Relaxed structures from a DFT study of H2O adsorbed on chlorinated rutile TiO2(110), with 2.6 terminal Cl and 2.6 bridging Cl per nm²

They can include metastable forms and reference structures, such as a clean host or a free molecule. Learned potentials proposed many of the starting structures, and made any amorphous part.

A slab (Cl6H14O76Ti36), relaxed in r2SCAN+rVV10 with the first 54 atoms held:
132
Lattice="10.9719 0 0 3.3121 10.4601 0 0 0 28" pbc="T T F"
H 0.694 0.504 5
H 3.074 2.247 5
H 5.455 3.991 5
H 7.835 5.734 5
H 10.216 7.477 5
H 12.597 9.221 5
H 6.2 1.511 5.433
O 2.484 1.582 5.391
O 4.865 3.325 5.391
H 8.581 3.255 5.433
H 10.962 4.998 5.433
O 7.245 5.068 5.391
H 2.371 6.741 5.433
O 9.626 6.812 5.391
H 4.751 8.485 5.433
O 12.007 8.555 5.391
H 7.132 10.228 5.433
O 3.415 10.299 5.391
O 6.676 0.872 6.001
O 9.057 2.615 6.001
O 11.438 4.358 6.001
O 2.846 6.102 6.001
O 5.227 7.845 6.001
O 7.608 9.588 6.001
Ti 0 0 7.27
Ti 5.486 0 7.27
O 9.032 0.152 7.27
O 4.321 1.591 7.27
Ti 2.381 1.743 7.27
Ti 7.867 1.743 7.27
O 11.413 1.895 7.27
O 6.701 3.335 7.27
Ti 4.761 3.487 7.27
Ti 10.247 3.487 7.27
O 2.821 3.639 7.27
O 9.082 5.078 7.27
Ti 1.656 5.23 7.27
Ti 7.142 5.23 7.27
O 5.202 5.382 7.27
O 11.463 6.821 7.27
Ti 4.037 6.973 7.27
Ti 9.523 6.973 7.27
O 7.583 7.125 7.27
O 2.871 8.565 7.27
Ti 6.417 8.717 7.27
Ti 11.903 8.717 7.27
O 9.963 8.869 7.27
O 5.252 10.308 7.27
O 6.676 0.872 8.538
O 9.057 2.615 8.538
O 11.438 4.358 8.538
O 2.846 6.102 8.538
O 5.227 7.845 8.538
O 7.608 9.588 8.538
O 2.421 1.743 9.296
O 4.767 3.455 9.294
O 7.165 5.215 9.274
O 9.559 6.974 9.293
O 11.905 8.697 9.284
O 3.34 10.453 9.268
Ti 8.368 6.118 10.448
Ti 13.1 9.559 10.388
O 8.629 0.71 10.528
Ti 1.288 0.919 10.475
O 10.999 2.45 10.527
Ti 9.075 2.616 10.548
O 7.139 2.75 10.546
O 2.419 4.201 10.534
Ti 5.907 4.301 10.453
O 9.505 4.489 10.543
O 4.804 5.945 10.519
Ti 2.866 6.086 10.546
O 11.895 6.244 10.545
O 7.182 7.687 10.524
O 3.301 7.988 10.532
O 9.568 9.436 10.548
Ti 7.615 9.584 10.529
O 5.691 9.73 10.541
Ti 6.698 0.849 10.571
O 4.766 1.007 10.574
Ti 11.463 4.346 10.592
Ti 5.239 7.832 10.642
Ti 10.705 7.8 10.649
Ti 3.598 2.613 10.732
O 2.381 1.722 11.84
O 4.801 3.499 11.837
O 7.162 5.22 11.77
O 9.517 6.963 11.825
O 11.935 8.723 11.824
O 3.314 10.452 11.763
O 11.468 4.339 12.496
O 2.875 6.077 12.492
O 5.238 7.833 12.54
O 7.621 9.56 12.509
O 6.719 0.871 12.582
O 9.068 2.587 12.566
Ti 7.152 5.226 13.536
Ti 3.345 10.441 13.526
Ti 7.885 1.767 13.69
Ti 11.892 8.755 13.714
O 11.419 1.86 13.824
O 6.749 3.341 13.849
O 9.075 5.059 13.819
O 5.252 5.391 13.807
O 11.453 6.818 13.778
Ti 3.944 6.903 13.783
O 7.574 7.075 13.827
O 2.91 8.589 13.81
Ti 6.494 8.72 13.818
O 10.006 8.858 13.841
O 5.234 10.275 13.81
O 9.076 0.147 13.859
O 4.348 1.596 13.876
O 2.86 3.603 13.878
Ti 10.411 3.554 13.857
Ti 1.693 5.226 13.945
Ti 9.561 6.917 13.933
Ti 8.693 10.4 13.883
Ti 2.382 1.713 14.041
Ti 4.779 3.509 14.037
O 11.477 4.371 15.026
O 2.82 6.165 15.017
O 7.596 9.554 14.999
Cl 9.118 2.642 15.645
Cl 6.691 0.773 15.655
Cl 5.235 7.821 15.663
O 12.135 8.495 15.832
H 12.807 7.803 15.963
Cl 2.259 1.591 16.245
Cl 4.893 3.681 16.243
Cl 9.5 6.952 16.222
H 11.313 8.141 16.234

A slab (Cl6H14O76Ti36), relaxed in r2SCAN+rVV10 with the first 54 atoms held:
132
Lattice="10.9719 0 0 3.3121 10.4601 0 0 0 28" pbc="T T F"
H 0.694 0.504 5
H 3.074 2.247 5
H 5.455 3.991 5
H 7.835 5.734 5
H 10.216 7.477 5
H 12.597 9.221 5
H 6.2 1.511 5.433
O 2.484 1.582 5.391
O 4.865 3.325 5.391
H 8.581 3.255 5.433
H 10.962 4.998 5.433
O 7.245 5.068 5.391
H 2.371 6.741 5.433
O 9.626 6.812 5.391
H 4.751 8.485 5.433
O 12.007 8.555 5.391
H 7.132 10.228 5.433
O 3.415 10.299 5.391
O 6.676 0.872 6.001
O 9.057 2.615 6.001
O 11.438 4.358 6.001
O 2.846 6.102 6.001
O 5.227 7.845 6.001
O 7.608 9.588 6.001
Ti 0 0 7.27
Ti 5.486 0 7.27
O 9.032 0.152 7.27
O 4.321 1.591 7.27
Ti 2.381 1.743 7.27
Ti 7.867 1.743 7.27
O 11.413 1.895 7.27
O 6.701 3.335 7.27
Ti 4.761 3.487 7.27
Ti 10.247 3.487 7.27
O 2.821 3.639 7.27
O 9.082 5.078 7.27
Ti 1.656 5.23 7.27
Ti 7.142 5.23 7.27
O 5.202 5.382 7.27
O 11.463 6.821 7.27
Ti 4.037 6.973 7.27
Ti 9.523 6.973 7.27
O 7.583 7.125 7.27
O 2.871 8.565 7.27
Ti 6.417 8.717 7.27
Ti 11.903 8.717 7.27
O 9.963 8.869 7.27
O 5.252 10.308 7.27
O 6.676 0.872 8.538
O 9.057 2.615 8.538
O 11.438 4.358 8.538
O 2.846 6.102 8.538
O 5.227 7.845 8.538
O 7.608 9.588 8.538
O 0.034 0.005 9.263
O 2.418 1.747 9.295
O 4.778 3.469 9.305
O 7.163 5.22 9.296
O 9.527 6.956 9.292
O 11.904 8.7 9.266
Ti 13.116 9.579 10.353
O 8.631 0.709 10.521
Ti 1.304 0.927 10.502
O 11 2.451 10.536
Ti 9.077 2.611 10.548
O 2.421 4.206 10.539
Ti 5.937 4.33 10.48
O 4.799 5.949 10.536
O 11.893 6.248 10.524
O 7.18 7.689 10.546
Ti 10.654 7.771 10.533
O 3.298 7.996 10.519
O 9.565 9.436 10.536
Ti 7.615 9.582 10.525
O 5.686 9.732 10.536
Ti 6.69 0.857 10.574
O 4.766 1.011 10.564
O 7.138 2.75 10.552
Ti 11.46 4.349 10.591
O 9.506 4.487 10.552
Ti 2.858 6.096 10.557
Ti 8.323 6.082 10.574
Ti 5.233 7.835 10.649
Ti 3.605 2.627 10.691
O 2.389 1.724 11.831
O 7.164 5.215 11.824
O 9.55 6.971 11.825
O 11.933 8.726 11.776
O 14.274 10.438 11.767
O 4.788 3.493 11.851
O 11.47 4.366 12.495
O 2.851 6.113 12.497
O 5.219 7.844 12.544
O 7.609 9.581 12.5
O 6.717 0.871 12.573
O 9.062 2.588 12.566
Ti 3.322 10.456 13.536
Ti 11.897 8.745 13.553
Ti 7.878 1.77 13.69
Ti 7.144 5.239 13.713
O 11.406 1.861 13.799
O 6.721 3.319 13.836
O 2.834 3.593 13.845
Ti 10.389 3.595 13.845
O 9.114 5.095 13.803
O 5.238 5.386 13.789
Ti 3.928 6.909 13.817
O 7.601 7.113 13.797
Ti 6.484 8.734 13.796
O 10.001 8.878 13.802
O 5.213 10.275 13.801
O 9.058 0.136 13.876
O 4.33 1.593 13.862
Ti 4.75 3.489 13.93
O 11.494 6.878 13.856
Ti 9.57 6.972 13.941
O 2.858 8.589 13.878
Ti 8.691 10.402 13.882
Ti 2.353 1.712 14.033
Ti 1.695 5.232 13.959
O 11.471 4.372 15.026
O 2.874 6.089 15.021
O 7.586 9.563 14.99
Cl 9.138 2.621 15.634
Cl 6.683 0.775 15.655
Cl 5.233 7.851 15.659
O 7.204 5.222 15.777
Cl 2.214 1.578 16.236
Cl 4.774 3.63 16.223
Cl 9.551 7.052 16.228
H 6.469 4.824 16.287
H 7.793 5.797 16.299
